Relaxed structures from a DFT study of the etch step SF6(g) → 2 F (each on 2 Cu) + SF4 (on 1 Cu), where the SF4 is held only through its F, with no bond from its S to the surface (SF6 breaking its S-F bond) on bare Cu(100)

They can include metastable forms and reference structures, such as a clean host or a free molecule. Learned potentials proposed many of the starting structures, and made any amorphous part.

A slab (Cu64F6S), relaxed in r2SCAN+rVV10 with the first 32 atoms held:
71
Lattice="10.07 0 0 0 10.07 0 0 0 22.5" pbc="T T F"
Cu 1.259 1.259 6
Cu 3.776 1.259 6
Cu 6.294 1.259 6
Cu 8.811 1.259 6
Cu 1.259 3.776 6
Cu 3.776 3.776 6
Cu 6.294 3.776 6
Cu 8.811 3.776 6
Cu 1.259 6.294 6
Cu 3.776 6.294 6
Cu 6.294 6.294 6
Cu 8.811 6.294 6
Cu 1.259 8.811 6
Cu 3.776 8.811 6
Cu 6.294 8.811 6
Cu 8.811 8.811 6
Cu 0 0 7.78
Cu 2.518 0 7.78
Cu 5.035 0 7.78
Cu 7.552 0 7.78
Cu 0 2.518 7.78
Cu 2.518 2.518 7.78
Cu 5.035 2.518 7.78
Cu 7.552 2.518 7.78
Cu 0 5.035 7.78
Cu 2.518 5.035 7.78
Cu 5.035 5.035 7.78
Cu 7.552 5.035 7.78
Cu 0 7.552 7.78
Cu 2.518 7.552 7.78
Cu 5.035 7.552 7.78
Cu 7.552 7.552 7.78
Cu 1.257 1.258 9.576
Cu 3.778 1.258 9.577
Cu 6.294 1.257 9.577
Cu 8.813 1.259 9.578
Cu 1.259 3.775 9.577
Cu 3.776 3.776 9.579
Cu 6.298 3.776 9.578
Cu 8.812 3.775 9.577
Cu 1.257 6.293 9.577
Cu 3.778 6.294 9.577
Cu 6.295 6.295 9.576
Cu 8.814 6.295 9.578
Cu 1.26 8.81 9.578
Cu 3.776 8.812 9.577
Cu 6.294 8.813 9.576
Cu 8.812 8.811 9.579
Cu 0.001 0 11.317
Cu 5.035 0 11.317
Cu 7.553 0 11.314
Cu 0 2.518 11.316
Cu 2.516 2.516 11.313
Cu 5.036 2.514 11.31
Cu 7.553 2.518 11.315
Cu 0.001 5.034 11.315
Cu 2.517 5.035 11.311
Cu 5.04 5.038 11.306
Cu 7.558 5.035 11.313
Cu 0 7.551 11.316
Cu 2.517 7.552 11.314
Cu 5.035 7.556 11.312
Cu 7.552 7.552 11.315
Cu 2.518 10.069 11.315
F 5.131 5.081 14.19
F 4.513 2.945 14.388
F 2.972 4.558 14.405
S 4.279 4.255 15.237
F 5.585 3.953 16.06
F 4.047 5.565 16.077
F 3.431 3.434 16.275

A slab (Cu64F6S), relaxed in r2SCAN+rVV10 with the first 32 atoms held:
71
Lattice="10.07 0 0 0 10.07 0 0 0 22.5" pbc="T T F"
Cu 1.259 1.259 6
Cu 3.776 1.259 6
Cu 6.294 1.259 6
Cu 8.811 1.259 6
Cu 1.259 3.776 6
Cu 3.776 3.776 6
Cu 6.294 3.776 6
Cu 8.811 3.776 6
Cu 1.259 6.294 6
Cu 3.776 6.294 6
Cu 6.294 6.294 6
Cu 8.811 6.294 6
Cu 1.259 8.811 6
Cu 3.776 8.811 6
Cu 6.294 8.811 6
Cu 8.811 8.811 6
Cu 0 0 7.78
Cu 2.518 0 7.78
Cu 5.035 0 7.78
Cu 7.552 0 7.78
Cu 0 2.518 7.78
Cu 2.518 2.518 7.78
Cu 5.035 2.518 7.78
Cu 7.552 2.518 7.78
Cu 0 5.035 7.78
Cu 2.518 5.035 7.78
Cu 5.035 5.035 7.78
Cu 7.552 5.035 7.78
Cu 0 7.552 7.78
Cu 2.518 7.552 7.78
Cu 5.035 7.552 7.78
Cu 7.552 7.552 7.78
Cu 1.258 1.259 9.578
Cu 3.776 1.26 9.577
Cu 6.295 1.26 9.577
Cu 8.812 1.259 9.578
Cu 1.258 3.776 9.578
Cu 3.775 3.776 9.578
Cu 6.294 3.776 9.578
Cu 8.811 3.776 9.579
Cu 1.258 6.293 9.577
Cu 3.776 6.293 9.577
Cu 6.294 6.293 9.577
Cu 8.812 6.293 9.578
Cu 1.258 8.811 9.578
Cu 3.776 8.811 9.578
Cu 6.295 8.811 9.578
Cu 8.812 8.811 9.578
Cu 0 0 11.316
Cu 2.516 0 11.312
Cu 5.036 0.003 11.306
Cu 7.555 0 11.312
Cu 0 2.517 11.315
Cu 2.518 2.517 11.315
Cu 5.035 2.518 11.314
Cu 7.553 2.518 11.315
Cu -0.001 5.035 11.315
Cu 2.517 5.035 11.314
Cu 5.034 5.033 11.314
Cu 7.551 5.036 11.315
Cu 5.036 7.549 11.309
Cu 0 7.553 11.316
Cu 2.515 7.551 11.311
Cu 7.555 7.552 11.312
F 4.955 7.606 14.299
F 3.782 9.501 14.378
F 6.009 9.571 14.381
S 4.914 8.856 15.267
F 3.821 8.14 16.141
F 6.047 8.21 16.146
F 4.874 0.031 16.224
